Relaxed structures: amorphous Al70Hf30 oxynitride with 32% N

A learned potential made each cell by melting and quenching, and DFT then relaxed it at 0 K.

A cell of the glass, with its volume free (Al28Hf12N18O39), relaxed in r2SCAN+rVV10:
97
Lattice="10.3129 0 0 0 10.3129 0 0 0 10.3129" pbc="T T T"
Hf 2.03 3.56 0.049
Al 9.59 2.074 0.148
Al 7.25 4.275 0.061
N 8.123 0.968 0.167
Al 3.919 1.25 0.334
O 5.566 0.667 0.375
Al 3.792 6.099 0.439
N 2.985 9.974 0.45
O 7.672 7.819 0.807
Al 4.361 8.832 1.133
N 0.781 2.323 1.247
Al 9.125 6.72 1.175
O 0.673 6.859 1.186
O 6.297 3.234 1.263
O 5.314 5.666 1.337
Hf 1.34 0.209 1.445
N 2.909 4.75 1.441
O 3.261 7.483 1.422
N 9.91 9.409 1.403
N 7.999 5.292 1.499
O 3.811 2.388 1.706
Hf 7.042 1.439 1.94
Al 4.755 3.991 1.913
Al 1.837 7.508 2.343
Hf 6.633 6.912 2.466
O 8.677 2.527 2.614
N 5.459 8.57 2.568
Al 8.679 4.322 2.817
Al 1.876 4.828 2.942
O 0.137 4.453 3.042
O 1.41 9.055 3.025
O 2.135 1.095 3.187
O 7.689 10.222 3.198
O 5.418 1.084 3.296
N 8.641 7.293 3.281
Hf 0.41 2.35 3.358
Hf 9.448 9.208 3.368
Al 3.838 2.001 3.583
O 4.986 3.688 3.731
O 2.074 6.397 3.676
Al 6.042 9.792 3.75
O 2.221 3.475 4.104
N 10.156 0.636 4.373
O 5.774 6.274 4.364
N 8.084 4.617 4.542
Al 6.196 4.589 4.735
Hf 1.819 10.076 4.878
O 3.083 8.453 4.993
Hf 9.247 6.503 5.061
O 3.483 1.045 5.159
Al 1.847 7.048 5.359
N 0.367 8.209 5.361
N 5.942 9.337 5.533
Hf 4.807 7.541 5.615
O 0.078 2.91 5.678
Al 1.53 3.947 5.706
O 0.751 5.531 5.697
Al 8.836 3.739 5.957
Al 9.632 1.067 6.116
O 8.083 2.231 6.467
O 6.317 4.522 6.537
Hf 4.749 0.354 6.598
O 3.073 6.54 6.603
N 8.242 7.37 6.583
O 1.047 0.556 6.755
O 8.835 9.96 6.86
O 4.96 2.381 6.967
O 2.687 3.922 6.969
Al 9.841 8.474 7.013
Al 7.196 9.018 7.045
Al 6.615 2.89 7.276
O 8.793 4.831 7.332
Al 7.114 5.987 7.384
N 5.663 7.308 7.474
N 3.573 9.475 7.694
O 6.392 0.383 7.834
Al 2.668 5.46 8.014
Al 3.823 3.127 8.069
Al 4.202 7.939 8.463
Hf 1.878 10.289 8.522
N 0.534 8.57 8.639
O 7.613 8.722 8.801
Al 9.633 4.956 8.885
O 6.59 2.909 9.017
O 3.877 4.599 9.13
N 1.145 5.013 9.053
N 2.987 1.992 9.222
O 6.974 5.684 9.185
O 2.879 6.91 9.236
Al 6.674 1.138 9.392
O 0.259 0.768 9.615
Al 0.928 6.938 9.627
Al 6.763 7.431 9.627
O 9.435 6.542 9.659
O 8.989 3.619 9.848
Hf 9.155 9.484 9.887
O 5.096 7.941 10.035

A cell of the glass, with its volume free (Al29Hf12N19O39), relaxed in r2SCAN+rVV10:
99
Lattice="10.341 0 0 0 10.341 0 0 0 10.341" pbc="T T T"
O 4.003 5.843 0.31
O 1.56 9.412 0.454
Al 3.063 3.971 0.652
Al 2.356 6.678 0.654
N 6.287 8.259 0.678
O 6.856 0.62 0.792
O 9.103 4.192 0.768
O 1.603 5.041 0.846
O 2.131 2.37 0.868
O 9.155 9.373 0.897
O 4.322 0.529 1.097
Al 8.12 7.875 1.149
O 6.685 3.344 1.158
Al 5.013 7.035 1.287
O 3.431 7.931 1.537
O 9.093 1.583 1.613
O 0.899 7.447 1.663
Al 8.447 3.18 2.185
O 3.998 3.699 2.217
Hf 5.984 9.911 2.155
Al 1.948 8.781 2.305
O 5.823 5.856 2.403
Al 5.755 4.057 2.534
Hf 3.108 1.576 2.554
O 1.953 0.126 2.846
Hf 0.01 5.955 2.848
N 8.327 7.399 2.909
Al 9.322 0.435 2.985
O 9.676 4.092 3.188
O 7.538 0.145 3.419
O 5.559 8.269 3.394
O 4.858 0.746 3.559
Al 6.718 6.877 3.61
N 7.025 3.214 3.666
N 1.829 5.548 3.701
Al 3.187 4.394 3.789
O 2.207 2.839 3.866
O 10.188 9.448 3.935
O 9.956 1.69 4.102
O 2.338 8.356 4.079
Al 0.514 3.258 4.19
Al 9.092 8.124 4.446
N 4.702 4.436 4.728
Hf 6.472 1.453 4.775
N 10.062 6.601 4.821
Hf 4.303 9.002 4.864
Al 6.514 4.412 5.028
Al 1.588 6.737 5.156
Al 1.375 9.617 5.208
N 7.032 6.188 5.283
O 3.026 0.103 5.635
Al 9.682 1.728 5.858
O 5.903 9.929 5.902
N 0.024 3.501 5.993
N 4.306 7.569 6.109
O 8.698 8.732 6.127
Hf 9.078 5.289 6.163
N 7.996 1.23 6.298
O 0.473 0.471 6.373
N 5.443 2.358 6.498
Al 4.349 3.948 6.467
O 7.478 4 6.47
N 1.44 8.206 6.5
O 1.962 5.571 6.583
Al 5.757 6.591 6.656
O 2.893 2.953 6.754
Al 7.484 9.849 6.81
Al 1.472 3.942 7.033
Hf 3.834 1.167 7.147
Al 10.074 8.067 7.188
Al 7.126 2.509 7.342
N 4.618 5.399 7.582
Hf 3.013 7.132 7.623
N 9.551 6.446 7.7
O 6.725 7.351 8
Al 0.707 0.204 8.09
N 2.327 0.81 8.622
O 7.373 9.761 8.615
O 8.714 4.53 8.687
O 10.151 9.147 8.654
O 4.918 0.523 8.8
O 1.225 3.762 8.792
Al 7.983 6.325 8.829
N 4.14 8.288 8.969
N 7.327 2.294 9.136
Al 6.011 8.594 9.13
O 10.211 1.409 9.175
Al 4.957 4.988 9.296
O 1.49 6.975 9.445
Al 1.448 2.168 9.582
N 4.234 3.364 9.72
Hf 10.328 5.295 9.661
O 6.632 5.361 9.723
Hf 3.321 9.839 9.917
Hf 8.523 0.616 10.007
Al 7.697 3.921 10.017
Hf 5.563 1.917 10.115
N 9.099 6.915 10.291
Al 0.149 8.312 10.303

A cell of the glass, with its volume free (Al29Hf13N19O41), relaxed in r2SCAN+rVV10:
102
Lattice="10.5059 0 0 0 10.5059 0 0 0 10.5059" pbc="T T T"
O 7.096 0.278 0.3
Al 2.633 5.135 0.313
Hf 3.786 8.364 0.326
O 4.082 0.005 0.446
Hf 0.893 7.794 0.639
O 2.258 1.789 0.713
O 9.923 5.896 0.844
O 9.686 2.243 0.894
Hf 9.637 0.027 1.289
O 2.432 6.635 1.306
O 1.384 4.276 1.412
O 6.982 3.29 1.523
O 6.605 5.944 1.546
Hf 8.255 7.286 1.494
O 2.207 9.039 1.693
Al 0.945 2.531 1.879
Al 6.739 0.054 2.016
Hf 2.851 0.388 2.086
O 4.154 4.617 2.134
O 4.592 7.607 2.081
O 0.689 0.647 2.241
Al 8.563 2.706 2.237
O 9.97 8.603 2.215
O 7.126 8.795 2.177
Al 6.02 4.526 2.423
Al 0.05 5.198 2.456
N 8.235 0.923 2.708
N 5.131 10.331 3.008
O 2.429 2.13 3.123
N 10.004 3.53 3.107
O 8.972 6.273 3.14
Hf 3.225 6.517 3.211
Al 5.615 8.47 3.246
O 1.081 6.483 3.37
Al 3.425 3.55 3.474
O 4.916 2.648 3.884
O 7.032 4.458 3.876
O 6.554 7.284 4.248
Hf 10.339 7.954 4.182
Al 5.222 0.946 4.427
O 1.949 4.207 4.363
Al 8.395 0.692 4.527
O 4.04 8.049 4.481
Al 7.822 5.986 4.604
N 4.238 5.262 4.651
N 1.381 9.193 4.845
Hf 0.184 3.258 5.063
N 9.02 9.567 5.098
O 10.043 1.395 5.158
N 6.82 1.326 5.296
Al 3.082 9.254 5.442
Hf 5.967 3.596 5.466
O 3.89 0.382 5.584
N 9.118 6.96 5.632
Al 0.176 10.296 5.653
Hf 5.214 6.735 5.87
O 9.474 4.295 6.216
Hf 2.815 4.671 6.178
Al 8.116 8.411 6.181
N 6.76 5.448 6.259
O 4.229 3.021 6.566
O 6.353 8.391 6.649
O 1.503 3.154 6.717
Al 10.095 5.916 6.766
N 1.405 6.149 6.763
Al 7.013 1.278 7.145
O 3.642 8.618 7.061
Al 3.995 1.334 7.167
O 6.836 3.005 7.205
N 4.054 5.871 7.351
O 0.524 10.177 7.382
Al 5.238 9.211 7.731
N 5.525 0.505 7.928
Hf 7.66 4.627 7.942
O 8.618 8.783 7.892
O 8.567 1.12 7.96
Hf 2.537 7.084 8.158
Al 9.506 10.232 8.312
Al 1.753 2.936 8.436
N 2.68 1.272 8.506
N 9.291 5.927 8.48
Al 4.418 4.925 8.851
Al 1.505 10.389 8.938
Al 8.662 7.53 9.09
O 0.221 3.417 9.187
N 6.139 4.723 9.386
O 8.17 3.192 9.497
N 3.064 3.837 9.459
O 5.243 8.931 9.467
Al 9.537 2.097 9.58
N 2.006 8.677 9.571
Al 10.375 5.114 9.742
O 1.37 6.059 9.687
N 10.366 0.381 9.795
Al 5.592 0.257 9.86
Al 3.499 2.087 10.031
N 4.108 6.427 9.975
O 5.258 2.082 10.147
O 7.285 7.26 10.091
Al 6.614 3.181 10.292
Al 5.92 6.227 10.421
O 9.504 8.33 10.424

A cell of the glass, with its volume free (Al28Hf12N18O39), relaxed in r2SCAN+rVV10:
97
Lattice="10.3805 0 0 0 10.3805 0 0 0 10.3805" pbc="T T T"
O 7.812 4.808 0.039
N 2.226 7.43 0.032
O 9.444 0.755 0.177
Al 3.759 3.379 0.284
Al 4.073 7.893 0.337
O 8.136 8.656 0.396
Al 4.801 0.304 0.537
N 6.559 0.987 0.529
O 3.553 1.59 0.502
O 9.868 6.642 0.48
Al 0.87 2.538 1.129
N 5.241 6.667 1.109
Al 9.002 5.25 1.215
Al 2.002 10.126 1.2
Al 0.944 7.314 1.333
O 10.191 3.943 1.511
O 3.652 9.405 1.498
O 2.28 3.612 1.582
O 4.882 3.348 1.777
Hf 9.07 9.738 1.799
N 0.688 9.02 2.055
N 1.389 1.176 2.261
Hf 6.45 2.069 2.331
O 4.989 0.743 2.587
O 8.047 5.796 2.61
O 1.418 6.165 2.639
Hf 3.34 2.239 2.826
Al 1.104 4.394 2.925
Hf 6.046 6.676 2.908
N 8.186 0.799 3.039
N 5.949 8.578 3.267
O 8.769 8.577 3.459
Al 4.378 9.575 3.502
N 7.38 3.344 3.92
O 4.207 6.26 3.928
Al 2.526 6.79 3.902
O 10.083 4.063 4.01
O 2.837 8.532 3.99
Hf 1.323 10.01 3.987
O 2.33 3.659 4.087
Al 8.437 4.893 4.113
O 3.129 0.578 4.205
O 4.79 2.611 4.293
Hf 9.078 2.139 4.39
Hf 7.23 9.734 4.477
Al 9.363 7.835 4.935
O 0.583 1.311 4.98
O 6.397 5.59 5.027
Al 5.932 3.726 5.105
O 5.331 10.077 5.226
N 8.963 6.123 5.367
N 1.817 6.096 5.474
Al 4.755 6.138 5.623
N 0.42 8.795 5.64
Al 2.59 4.403 5.683
N 8.269 0.873 5.841
Hf 4.49 1.333 5.844
N 7.964 8.546 5.999
O 9.001 3.465 6.303
N 4.283 4.517 6.297
Al 1.247 1.734 6.532
Al 1.654 7.644 6.48
O 5.296 7.504 6.594
N 5.999 2.509 6.665
Hf 10.226 5.231 6.684
Hf 7.354 6.675 6.802
O 2.881 1.395 6.929
Al 7.787 2.283 6.921
O 1.402 3.565 6.893
Hf 9.151 9.812 7.018
O 2.714 8.64 7.565
O 0.165 0.936 7.667
Al 5.335 3.896 7.704
N 6.847 4.953 7.878
O 9.125 6.534 7.906
O 1.328 6.586 7.974
Al 4.424 8.195 8.023
O 10.021 4.369 8.635
O 7.743 10.174 8.558
O 8.089 2.482 8.674
Al 1.173 3.608 8.74
Al 8.27 4.242 8.816
O 10.157 8.82 8.799
N 4.292 6.614 8.905
O 7.134 7.449 8.932
Al 1.556 8.493 9.02
Al 2.603 6.091 9.174
Al 0.382 0.66 9.373
O 5 3.866 9.466
O 2.509 4.378 9.513
Al 9.007 7.517 9.467
Al 6.784 9.085 9.638
N 4.949 9.244 9.576
Al 7.881 1.142 9.745
O 0.992 2.261 9.788
Hf 5.906 5.772 9.762
O 1.739 10.072 9.843

A cell of the glass, with its volume free (Al29Hf12N19O39), relaxed in r2SCAN+rVV10:
99
Lattice="10.4641 0 0 0 10.4641 0 0 0 10.4641" pbc="T T T"
O 9.172 1.244 0.212
N 9.962 8.672 0.246
O 5.684 1.604 0.305
Al 2.69 9.535 0.547
O 7.144 9.539 0.469
Hf 4.469 3.72 0.565
O 2.345 7.767 0.716
Al 7.435 4.722 0.768
Al 8.882 10.054 0.759
Al 9.476 2.802 0.87
O 0.323 5.821 0.895
Al 4.091 7.373 0.884
O 7.362 6.494 1.017
O 1.917 0.528 1.089
Al 0.621 7.586 1.118
Al 5.845 0.098 1.23
N 0.858 2.95 1.243
N 4.314 9.368 1.336
N 4.485 5.807 1.826
O 3.709 2.766 2.183
O 6.496 4.003 2.202
O 8.988 3.857 2.285
O 8.815 10.178 2.552
Hf 0.438 4.669 2.666
Hf 1.838 1.768 2.759
O 0.792 8.311 2.752
Hf 6.255 6.408 2.87
N 5.989 0.597 3.055
N 6.09 8.325 3.187
O 2.11 5.758 3.308
Hf 4.32 9.502 3.396
Al 10.246 9.583 3.427
Al 3.786 5.434 3.521
Al 7.709 3.874 3.614
Hf 4.937 2.185 3.822
O 3.363 0.854 3.949
O 10.273 6.178 3.903
O 7.789 5.642 3.985
Al 1.367 7.196 4.046
Hf 7.384 9.607 4.035
N 0.663 0.575 4.054
N 0.954 3.229 4.082
O 2.944 8.22 4.275
O 9.189 8.563 4.411
O 3.712 3.93 4.514
O 8.469 2.552 4.558
N 5.054 6.14 4.677
Al 10.112 2.038 4.774
Al 8.859 6.852 4.784
O 6.322 3.541 4.903
Al 2.147 3.742 5.36
O 5.028 9.395 5.38
O 7.519 0.218 5.745
Al 5.422 7.642 5.677
Al 1.585 0.871 5.785
O 5.173 1.583 5.794
Al 5.358 4.755 5.85
O 1.322 7.288 5.867
N 7.209 7.95 5.963
Al 2.774 8.274 6.096
Hf 7.198 2.11 6.283
O 2.55 2.342 6.416
O 9.252 6.226 6.407
Al 4.382 0.177 6.483
N 10.463 1.534 6.482
O 1.459 4.747 6.646
N 2.587 10.055 6.625
Al 0.459 6.158 6.93
O 4.098 4.523 7.09
Al 7.745 6.705 7.224
N 4.156 7.551 7.194
O 8.47 3.289 7.398
N 6.542 5.339 7.414
Hf 7.271 9.552 7.481
O 0.236 8.904 7.858
O 8.221 0.658 8.126
O 6.167 2.564 8.114
Hf 2.638 3.58 8.125
N 5.326 10.287 8.104
Al 1.535 9.968 8.189
Hf 9.767 1.924 8.266
Hf 4.832 5.922 8.484
Al 7.26 3.947 8.585
Al 4.375 8.766 8.643
O 0.086 6.331 8.693
N 7.951 7.872 8.682
O 1.008 0.965 9.018
Al 9.8 8.026 9.029
Al 5.151 1.473 9.093
O 0.791 3.572 9.057
O 2.853 9.449 9.267
N 3.458 2.314 9.578
O 3.43 4.943 9.622
Al 10.368 4.961 9.819
N 5.176 7.54 9.826
O 6.084 4.504 9.99
N 8.709 4.058 10.053
Al 1.731 1.9 10.34
Al 6.991 7.835 10.301

A cell of the glass, with its volume free (Al29Hf13N19O41), relaxed in r2SCAN+rVV10:
102
Lattice="10.5449 0 0 0 10.5449 0 0 0 10.5449" pbc="T T T"
N 8.976 1.657 0.153
O 4.781 3.586 0.233
Al 7.479 8.293 0.151
O 2.422 3.767 0.286
N 7.917 4.612 0.417
Al 2.577 10.216 0.357
Al 7.666 0.621 0.846
O 0.841 10.487 0.772
O 0.625 7.624 0.959
O 0.143 3.131 1.061
Hf 9.127 6.129 1.066
N 6.215 1.631 1.316
O 3.688 9.234 1.307
Al 10.094 9.17 1.401
Al 1.092 4.489 1.47
Al 3.724 3.637 1.741
N 8.32 7.966 1.737
Al 9.847 1.877 1.903
Hf 6.959 3.594 1.989
O 8.93 0.162 2.224
O 5.16 4.449 2.546
O 2.445 4.525 2.626
O 3.703 2.031 2.654
N 10.453 5.625 2.688
Al 0.88 7.263 2.758
Al 5.326 1.243 2.892
O 8.823 3.095 2.938
O 5.584 7.346 3.085
O 0.027 8.792 3.104
Al 7.366 7.452 3.194
O 0.473 1.773 3.329
N 7.525 5.558 3.346
Hf 3.877 8.723 3.255
N 2.483 7.27 3.548
O 5.608 10.161 3.508
Al 9.127 4.791 3.678
Al 5.67 5.655 3.718
O 6.342 2.275 3.873
Hf 9.209 9.893 4.159
N 2.79 10.258 4.179
Hf 2.347 1.713 4.313
Hf 2.735 5.417 4.497
Al 9.964 2.427 4.654
N 7.76 8.492 4.767
Al 6.124 9.473 5.047
N 8.789 1.118 5.176
N 2.873 3.497 5.207
O 9.409 4.05 5.249
N 4.694 5.527 5.291
Al 7.039 1.714 5.378
O 4.839 8.408 5.458
Al 1.891 9.461 5.49
O 0.095 9.805 5.564
N 0.771 2.134 5.954
O 1.418 5.375 6.056
O 6.502 0.171 6.233
O 4.194 1.569 6.216
O 6.512 3.045 6.378
Al 5.042 6.949 6.436
Al 8.104 7.651 6.42
O 1.685 7.996 6.4
Hf 4.448 3.585 6.497
O 9.437 6.453 6.504
Al 1.555 3.64 6.774
Hf 10.184 0.765 6.892
Al 9.292 4.661 6.912
Al 0.661 6.678 6.914
O 6.731 6.81 7.133
O 2.353 10.258 7.103
O 8.4 8.899 7.658
O 4.032 7.097 7.839
Hf 3.976 0.629 7.923
O 0.148 4.182 7.874
O 8.577 1.209 8.019
Al 1.603 8.896 8.043
Al 6.69 3.142 8.12
N 2.93 3.426 8.119
N 8.185 4.209 8.287
Hf 7.006 10.509 8.26
N 5.407 4.594 8.402
O 5.091 9.541 8.388
O 0.162 9.968 8.436
N 0.587 7.387 8.588
N 5.859 1.63 8.75
Al 9.628 8.406 8.892
Hf 6.953 5.713 9.032
O 0.561 1.911 9.148
Al 3.814 4.554 9.465
Hf 4.272 7.934 9.528
O 2.544 9.014 9.546
Al 2.183 2.496 9.576
Hf 9.638 3.47 9.736
O 8.551 7.136 9.707
Al 10.265 0.489 9.932
N 3.349 1.112 10
O 3.059 6.21 10.074
Al 1.313 6.698 10.078
O 6.053 7.277 10.233
O 9.347 9.434 10.337
O 6.932 9.923 10.32
Al 5.074 1.86 10.401
O 0.244 5.303 10.509
